Relaxed structures from a DFT study of trifluoroacetylacetone (enol) adsorbed on α-quartz SiO2(0001) with 9.7 geminal silanols per nm²

They can include metastable forms and reference structures, such as a clean host or a free molecule. Learned potentials proposed many of the starting structures, and made any amorphous part.

A slab (C5F3H33O86Si35), relaxed in r2SCAN+rVV10 with the first 56 atoms held:
162
Lattice="12.8783 0 0 -6.4392 11.153 0 0 0 30" pbc="T T F"
O 4.898 0.035 5
H 0.004 0.703 5.009
O 0.299 1.628 5
H 8.283 2.296 5.009
O 8.578 3.221 5
H 3.683 3.89 5.009
O 3.978 4.815 5
H -0.916 5.483 5.009
O -0.621 6.408 5
H 7.363 7.076 5.009
O 7.658 8.001 5
H 2.764 8.669 5.009
O 3.058 9.595 5
H -1.836 10.263 5.009
H 6.634 0.006 5.192
H 2.035 1.599 5.192
H 10.314 3.192 5.192
H 5.714 4.786 5.192
H 1.115 6.379 5.192
H -3.485 7.972 5.192
H 4.794 9.565 5.192
O 7.541 0.274 5.441
O 2.942 1.867 5.441
O -1.658 3.46 5.441
O 6.621 5.053 5.441
O 2.022 6.647 5.441
O -2.578 8.24 5.441
O 5.701 9.833 5.441
Si 4.106 0.968 6.098
Si -0.493 2.562 6.098
Si 7.786 4.155 6.098
Si 3.187 5.748 6.098
Si -1.413 7.341 6.098
Si 6.866 8.935 6.098
Si 2.267 10.528 6.098
O 9.677 0.513 6.697
O 5.077 2.107 6.697
O 0.478 3.7 6.697
O 8.757 5.293 6.697
O 4.157 6.887 6.697
O -0.442 8.48 6.697
O -5.042 10.073 6.697
O -0.869 1.538 7.291
O 7.41 3.131 7.291
O 2.81 4.724 7.291
O -1.789 6.317 7.291
O 6.49 7.911 7.291
O 1.891 9.504 7.291
O -2.709 11.097 7.291
Si 10.744 0.739 7.89
Si 6.144 2.333 7.89
Si 1.545 3.926 7.89
Si -3.054 5.519 7.89
Si 5.224 7.113 7.89
Si 0.625 8.706 7.89
Si -3.974 10.299 7.89
O 6.608 0.913 8.486
O 2.024 2.512 8.495
O 10.326 4.097 8.458
O 5.691 5.693 8.492
O 1.101 7.296 8.507
O -3.508 8.876 8.483
O 4.77 10.467 8.475
O 10.06 1.568 9.091
O 5.465 3.166 9.097
O 0.864 4.767 9.09
O 9.148 6.345 9.099
O 4.539 7.944 9.094
O -0.062 9.551 9.092
O -4.641 11.141 9.098
Si 1.757 1.48 9.711
Si 10.023 3.071 9.666
Si 5.413 4.659 9.703
Si 0.829 6.253 9.714
Si -3.776 7.842 9.696
Si 4.496 9.439 9.689
Si -0.097 11.043 9.707
O 8.554 3.311 10.282
O 4.912 0.122 10.424
O 0.296 1.687 10.374
O 3.959 4.855 10.376
O -0.628 6.462 10.383
O 7.64 8.034 10.357
O 3.048 9.644 10.375
O 7.498 0.132 10.812
O 2.892 1.72 10.84
O -1.742 3.29 10.815
O 6.545 4.892 10.836
O 1.965 6.471 10.845
O -2.636 8.085 10.816
O 5.644 9.684 10.799
Si 7.873 4.208 11.437
Si 4.185 1.052 11.536
Si -0.43 2.627 11.472
Si 3.254 5.765 11.514
Si -1.341 7.401 11.489
Si 6.939 8.992 11.455
Si 2.347 10.593 11.481
O -4.853 10.082 11.931
O 9.862 0.529 11.986
O 0.608 3.751 11.965
O 8.932 5.308 11.952
O 4.331 6.848 12.033
O -0.27 8.492 12.001
O 5.227 2.147 12.095
O 7.497 3.305 12.717
O 3.704 0.199 12.826
O -0.863 1.795 12.792
O 2.797 4.908 12.805
O -1.808 6.577 12.799
O 6.48 8.191 12.78
O 1.887 9.777 12.797
Si 10.77 0.886 13.279
Si 6.235 2.496 13.322
Si 1.491 4.084 13.288
Si -3.061 5.665 13.263
Si 5.257 7.262 13.296
Si 0.646 8.862 13.288
Si -3.98 10.416 13.255
O -2.328 4.42 13.99
O 6.044 6.065 14.039
O 1.39 7.63 14.019
O -3.254 9.158 13.963
O 5.073 10.785 13.988
O 6.905 1.222 14.06
H 1.643 1.906 14.103
O 2.024 2.802 14.097
H -3.656 8.275 14.109
H 6.509 0.332 14.162
H 10.148 3.549 14.171
O 0.594 5.089 14.223
H 5.702 5.155 14.217
H 7.915 6.367 14.236
H 0.99 6.743 14.166
H 4.666 9.909 14.157
H -5.92 11.052 14.191
O 1.473 0.102 14.259
H 8.896 1.564 14.303
O 9.848 1.767 14.303
H -0.355 4.881 14.265
O 8.874 6.558 14.259
H 3.374 7.972 14.289
O 4.328 8.175 14.291
H -1.231 9.571 14.303
O -0.28 9.774 14.287
O 5.519 3.518 14.36
H 4.99 3.159 15.107
F 3.178 4.713 16.033
H 4.275 0.689 16.348
O 4.259 2.271 16.322
H -4.672 9.419 16.486
O -2.632 10.966 16.527
C 3.108 2.46 16.785
C 2.626 0.117 17.004
C 2.688 3.922 16.993
F 1.362 4.074 17.038
C 2.238 1.435 17.179
C -4.664 10.105 17.334
H 1.255 1.663 17.558
H -5.678 10.407 17.582
F 3.189 4.353 18.168
H -4.228 9.567 18.179

A slab (C5F3H33O86Si35), relaxed in r2SCAN+rVV10 with the first 56 atoms held:
162
Lattice="12.8783 0 0 -6.4392 11.153 0 0 0 30" pbc="T T F"
O 4.898 0.035 5
H 0.004 0.703 5.009
O 0.299 1.628 5
H 8.283 2.296 5.009
O 8.578 3.221 5
H 3.683 3.89 5.009
O 3.978 4.815 5
H -0.916 5.483 5.009
O -0.621 6.408 5
H 7.363 7.076 5.009
O 7.658 8.001 5
H 2.764 8.669 5.009
O 3.058 9.595 5
H -1.836 10.263 5.009
H 6.634 0.006 5.192
H 2.035 1.599 5.192
H 10.314 3.192 5.192
H 5.714 4.786 5.192
H 1.115 6.379 5.192
H -3.485 7.972 5.192
H 4.794 9.565 5.192
O 7.541 0.274 5.441
O 2.942 1.867 5.441
O -1.658 3.46 5.441
O 6.621 5.053 5.441
O 2.022 6.647 5.441
O -2.578 8.24 5.441
O 5.701 9.833 5.441
Si 4.106 0.968 6.098
Si -0.493 2.562 6.098
Si 7.786 4.155 6.098
Si 3.187 5.748 6.098
Si -1.413 7.341 6.098
Si 6.866 8.935 6.098
Si 2.267 10.528 6.098
O 9.677 0.513 6.697
O 5.077 2.107 6.697
O 0.478 3.7 6.697
O 8.757 5.293 6.697
O 4.157 6.887 6.697
O -0.442 8.48 6.697
O -5.042 10.073 6.697
O -0.869 1.538 7.291
O 7.41 3.131 7.291
O 2.81 4.724 7.291
O -1.789 6.317 7.291
O 6.49 7.911 7.291
O 1.891 9.504 7.291
O -2.709 11.097 7.291
Si 10.744 0.739 7.89
Si 6.144 2.333 7.89
Si 1.545 3.926 7.89
Si -3.054 5.519 7.89
Si 5.224 7.113 7.89
Si 0.625 8.706 7.89
Si -3.974 10.299 7.89
O 6.62 0.915 8.485
O 2.023 2.51 8.492
O 10.314 4.096 8.466
O 5.689 5.692 8.492
O 1.097 7.293 8.502
O -3.507 8.875 8.482
O 4.778 10.471 8.48
O 10.053 1.567 9.088
O 5.464 3.165 9.098
O 0.861 4.765 9.089
O 9.147 6.348 9.098
O 4.543 7.946 9.094
O -0.06 9.552 9.092
O -4.638 11.138 9.101
Si 1.758 1.479 9.708
Si 10.012 3.067 9.672
Si 5.41 4.658 9.703
Si 0.824 6.252 9.708
Si -3.777 7.845 9.696
Si 4.503 9.441 9.693
Si -0.091 11.045 9.705
O 8.548 3.299 10.303
O 4.916 0.138 10.408
O 0.292 1.679 10.364
O 3.954 4.855 10.373
O -0.633 6.458 10.378
O 7.644 8.045 10.364
O 3.051 9.646 10.368
O 7.499 0.124 10.819
O 2.89 1.726 10.837
O -1.747 3.282 10.816
O 6.542 4.892 10.835
O 1.961 6.477 10.837
O -2.636 8.085 10.817
O 5.644 9.678 10.812
Si 4.186 1.054 11.529
Si -0.43 2.62 11.462
Si 7.861 4.205 11.451
Si 3.249 5.773 11.505
Si -1.343 7.399 11.486
Si 6.939 8.989 11.472
Si 2.35 10.584 11.483
O 0.61 3.751 11.939
O 9.864 0.52 11.992
O 8.927 5.304 11.96
O 4.327 6.855 12.022
O -0.269 8.487 11.996
O -4.867 10.079 11.974
O 5.222 2.148 12.104
O 7.473 3.323 12.741
O 3.714 0.181 12.801
O -0.855 1.792 12.788
O 2.789 4.928 12.802
O -1.806 6.57 12.796
O 6.483 8.165 12.785
O 1.902 9.748 12.791
Si 10.78 0.881 13.278
Si 6.233 2.469 13.335
Si 1.498 4.066 13.261
Si -3.062 5.664 13.265
Si 5.252 7.246 13.293
Si 0.655 8.84 13.281
Si -3.965 10.421 13.279
O 6.955 1.187 14.01
O 2.089 2.787 14.024
O -2.32 4.418 13.99
O 6.027 6.032 14.024
O 1.397 7.593 13.994
O -3.226 9.167 13.983
O 5.079 10.783 13.995
H 1.688 1.902 14.103
H 10.161 3.538 14.149
H -0.393 4.855 14.143
H 6.537 0.319 14.185
O 0.564 5.019 14.221
H 5.68 5.132 14.216
H 0.983 6.719 14.16
H -3.643 8.303 14.17
H 4.671 9.909 14.167
O 1.515 0.13 14.292
H 8.909 1.567 14.295
O 9.862 1.774 14.298
H 7.925 6.361 14.254
O 8.883 6.548 14.274
H 3.373 7.959 14.28
O 4.327 8.153 14.296
H -1.215 9.565 14.293
O -0.258 9.74 14.298
H -5.875 11.067 14.252
O 5.516 3.451 14.412
H 4.952 3.129 15.143
F 4.32 0.463 15.609
O 3.92 3.02 16.561
H -0.634 4.175 16.575
H 2.903 4.215 16.742
C 3.776 0.68 16.823
C 3.147 2.078 16.86
O 1.978 4.556 16.958
F -3.532 10.852 17.071
C 1.802 2.231 17.219
C 1.25 3.504 17.219
H 1.19 1.372 17.44
C -0.178 3.783 17.488
F 4.763 0.599 17.726
H -0.712 2.891 17.802
H -0.267 4.564 18.245

A slab (C5F3H33O86Si35), relaxed in r2SCAN+rVV10 with the first 56 atoms held:
162
Lattice="12.8783 0 0 -6.4392 11.153 0 0 0 30" pbc="T T F"
O 4.898 0.035 5
H 0.004 0.703 5.009
O 0.299 1.628 5
H 8.283 2.296 5.009
O 8.578 3.221 5
H 3.683 3.89 5.009
O 3.978 4.815 5
H -0.916 5.483 5.009
O -0.621 6.408 5
H 7.363 7.076 5.009
O 7.658 8.001 5
H 2.764 8.669 5.009
O 3.058 9.595 5
H -1.836 10.263 5.009
H 6.634 0.006 5.192
H 2.035 1.599 5.192
H 10.314 3.192 5.192
H 5.714 4.786 5.192
H 1.115 6.379 5.192
H -3.485 7.972 5.192
H 4.794 9.565 5.192
O 7.541 0.274 5.441
O 2.942 1.867 5.441
O -1.658 3.46 5.441
O 6.621 5.053 5.441
O 2.022 6.647 5.441
O -2.578 8.24 5.441
O 5.701 9.833 5.441
Si 4.106 0.968 6.098
Si -0.493 2.562 6.098
Si 7.786 4.155 6.098
Si 3.187 5.748 6.098
Si -1.413 7.341 6.098
Si 6.866 8.935 6.098
Si 2.267 10.528 6.098
O 9.677 0.513 6.697
O 5.077 2.107 6.697
O 0.478 3.7 6.697
O 8.757 5.293 6.697
O 4.157 6.887 6.697
O -0.442 8.48 6.697
O -5.042 10.073 6.697
O -0.869 1.538 7.291
O 7.41 3.131 7.291
O 2.81 4.724 7.291
O -1.789 6.317 7.291
O 6.49 7.911 7.291
O 1.891 9.504 7.291
O -2.709 11.097 7.291
Si 10.744 0.739 7.89
Si 6.144 2.333 7.89
Si 1.545 3.926 7.89
Si -3.054 5.519 7.89
Si 5.224 7.113 7.89
Si 0.625 8.706 7.89
Si -3.974 10.299 7.89
O 6.613 0.915 8.489
O 2.025 2.511 8.491
O 10.322 4.096 8.459
O 5.689 5.693 8.495
O 1.101 7.295 8.505
O -3.508 8.875 8.483
O 4.773 10.47 8.482
O 10.054 1.568 9.088
O 5.465 3.167 9.098
O 0.864 4.765 9.09
O 9.146 6.344 9.098
O 4.54 7.945 9.094
O -0.062 9.552 9.092
O -4.64 11.14 9.099
Si 1.759 1.481 9.708
Si 10.016 3.07 9.666
Si 5.412 4.659 9.706
Si 0.826 6.253 9.71
Si -3.779 7.841 9.694
Si 4.499 9.439 9.693
Si -0.094 11.043 9.709
O 8.55 3.313 10.288
O 4.915 0.128 10.423
O 0.298 1.69 10.37
O 3.957 4.853 10.38
O -0.633 6.46 10.374
O 7.637 8.034 10.355
O 3.05 9.641 10.377
O 7.5 0.125 10.817
O 2.894 1.726 10.835
O -1.749 3.285 10.814
O 6.544 4.895 10.839
O 1.961 6.471 10.843
O -2.64 8.081 10.816
O 5.644 9.678 10.808
Si 7.871 4.212 11.444
Si 4.187 1.059 11.534
Si -0.434 2.627 11.466
Si 3.25 5.768 11.512
Si -1.343 7.398 11.483
Si 6.941 8.985 11.462
Si 2.349 10.585 11.486
O -4.851 10.073 11.942
O 9.863 0.519 11.994
O 0.594 3.765 11.954
O 8.932 5.311 11.961
O 4.326 6.85 12.033
O -0.27 8.491 11.988
O 5.229 2.156 12.094
O 7.493 3.313 12.726
O 3.706 0.205 12.821
O -0.857 1.792 12.787
O 2.787 4.918 12.809
O -1.796 6.568 12.794
O 6.487 8.17 12.78
O 1.89 9.758 12.798
Si 10.782 0.877 13.28
Si 6.242 2.481 13.323
Si 1.494 4.062 13.27
Si -3.05 5.661 13.266
Si 5.259 7.249 13.296
Si 0.64 8.85 13.28
Si -3.965 10.41 13.259
O -3.201 9.157 13.935
O 6.93 1.194 14.023
O 2.072 2.765 14.019
O -2.306 4.408 13.974
O 6.033 6.038 14.034
O 1.376 7.605 14.003
O 5.095 10.776 13.979
H 1.665 1.882 14.084
H 6.518 0.315 14.151
H 10.165 3.54 14.166
H -0.361 4.831 14.25
H 5.692 5.132 14.217
H 0.967 6.727 14.157
H -3.621 8.307 14.173
H 4.686 9.908 14.174
H -5.905 11.026 14.209
O 1.486 0.087 14.269
H 8.912 1.552 14.306
O 9.864 1.756 14.309
O 0.596 5.017 14.262
H 7.943 6.36 14.269
O 8.902 6.543 14.282
H 3.377 7.974 14.272
O 4.333 8.157 14.3
H -1.243 9.555 14.277
O -0.288 9.752 14.284
O 5.523 3.464 14.399
H 5.042 3.053 15.159
H 3.426 4.593 16.093
O 4.246 2.198 16.329
H 4.136 0.66 16.434
H 1.755 4.243 16.612
F -4.916 9.307 16.572
O -2.855 10.978 16.63
C 3.11 2.581 16.72
C 2.808 4.039 16.799
C 2.427 0.295 17.011
C 2.13 1.621 17.116
F 6.612 10.822 17.332
H 1.145 1.934 17.426
C -5.01 10.364 17.381
H 3.051 4.387 17.808
F -4.775 9.939 18.636

A slab (C5F3H33O86Si35), relaxed in r2SCAN+rVV10 with the first 56 atoms held:
162
Lattice="12.8783 0 0 -6.4392 11.153 0 0 0 30" pbc="T T F"
O 4.898 0.035 5
H 0.004 0.703 5.009
O 0.299 1.628 5
H 8.283 2.296 5.009
O 8.578 3.221 5
H 3.683 3.89 5.009
O 3.978 4.815 5
H -0.916 5.483 5.009
O -0.621 6.408 5
H 7.363 7.076 5.009
O 7.658 8.001 5
H 2.764 8.669 5.009
O 3.058 9.595 5
H -1.836 10.263 5.009
H 6.634 0.006 5.192
H 2.035 1.599 5.192
H 10.314 3.192 5.192
H 5.714 4.786 5.192
H 1.115 6.379 5.192
H -3.485 7.972 5.192
H 4.794 9.565 5.192
O 7.541 0.274 5.441
O 2.942 1.867 5.441
O -1.658 3.46 5.441
O 6.621 5.053 5.441
O 2.022 6.647 5.441
O -2.578 8.24 5.441
O 5.701 9.833 5.441
Si 4.106 0.968 6.098
Si -0.493 2.562 6.098
Si 7.786 4.155 6.098
Si 3.187 5.748 6.098
Si -1.413 7.341 6.098
Si 6.866 8.935 6.098
Si 2.267 10.528 6.098
O 9.677 0.513 6.697
O 5.077 2.107 6.697
O 0.478 3.7 6.697
O 8.757 5.293 6.697
O 4.157 6.887 6.697
O -0.442 8.48 6.697
O -5.042 10.073 6.697
O -0.869 1.538 7.291
O 7.41 3.131 7.291
O 2.81 4.724 7.291
O -1.789 6.317 7.291
O 6.49 7.911 7.291
O 1.891 9.504 7.291
O -2.709 11.097 7.291
Si 10.744 0.739 7.89
Si 6.144 2.333 7.89
Si 1.545 3.926 7.89
Si -3.054 5.519 7.89
Si 5.224 7.113 7.89
Si 0.625 8.706 7.89
Si -3.974 10.299 7.89
O 6.618 0.914 8.486
O 2.023 2.507 8.482
O 10.295 4.099 8.486
O 5.695 5.693 8.487
O 1.098 7.285 8.481
O -3.503 8.879 8.484
O 4.778 10.474 8.489
O 10.062 1.574 9.093
O 5.465 3.168 9.095
O 0.867 4.76 9.096
O 9.144 6.356 9.095
O 4.547 7.948 9.095
O -0.052 9.54 9.096
O -4.652 11.134 9.096
Si 1.749 1.477 9.696
Si 10.022 3.067 9.699
Si 5.426 4.661 9.701
Si 0.828 6.255 9.696
Si -3.772 7.85 9.7
Si 4.507 9.441 9.702
Si -0.09 11.034 9.7
O 4.894 0.088 10.371
O 0.296 1.692 10.365
O 8.569 3.275 10.373
O 3.973 4.866 10.378
O -0.624 6.464 10.371
O 7.66 8.067 10.386
O 3.053 9.645 10.375
O 7.489 0.115 10.822
O 2.889 1.71 10.819
O -1.716 3.303 10.819
O 6.568 4.899 10.82
O 1.971 6.495 10.813
O -2.627 8.089 10.816
O 5.648 9.676 10.823
Si 4.189 1.028 11.482
Si -0.416 2.622 11.48
Si 7.867 4.218 11.485
Si 3.266 5.813 11.483
Si -1.329 7.407 11.479
Si 6.944 9.001 11.497
Si 2.351 10.589 11.486
O 9.861 0.528 11.987
O 5.26 2.122 11.984
O 0.645 3.729 11.984
O 8.94 5.311 11.987
O 4.338 6.903 11.988
O -0.259 8.502 11.983
O -4.878 10.103 12.015
O 3.743 0.196 12.794
O -0.852 1.781 12.785
O 7.417 3.389 12.799
O 2.806 4.992 12.798
O -1.775 6.58 12.794
O 6.497 8.16 12.803
O 1.902 9.758 12.8
Si 10.784 0.872 13.28
Si 6.17 2.478 13.279
Si 1.565 4.069 13.273
Si -3.023 5.671 13.277
Si 5.25 7.251 13.285
Si 0.649 8.854 13.28
Si -3.948 10.454 13.296
O 6.913 1.228 13.988
O 2.325 2.815 13.956
O -2.273 4.418 13.977
O 5.992 5.997 13.989
O 1.382 7.597 13.99
O -3.211 9.199 14.002
O 5.078 10.765 13.974
H 6.502 0.362 14.18
H 1.909 1.95 14.159
H 4.279 3.175 14.244
H 10.18 3.564 14.185
H 5.581 5.131 14.18
H 0.966 6.735 14.181
H -3.618 8.328 14.185
H 4.658 9.907 14.178
O 1.611 0.219 14.324
H 8.896 1.575 14.271
O 9.851 1.761 14.289
O 5.233 3.364 14.288
H -0.307 4.742 14.297
O 0.648 4.937 14.317
H 7.984 6.36 14.301
O 8.934 6.568 14.287
H 3.367 7.945 14.28
O 4.321 8.134 14.302
H -1.231 9.552 14.281
O -0.276 9.747 14.291
H 0.653 0.058 14.38
O -0.498 2.102 16.036
H 10.828 2.544 16.254
H 1.941 1.787 16.601
O 10.181 3.164 16.722
H 2.097 3.556 16.69
C 0.101 2.844 16.836
C 1.568 2.685 17.085
F 9.433 5.764 17.306
C -1.953 3.959 17.452
C -0.603 3.876 17.561
H 1.766 2.648 18.158
H -0.07 4.559 18.205
C -2.777 4.999 18.181
F -2.012 5.802 18.932
F 9.2 4.415 18.985
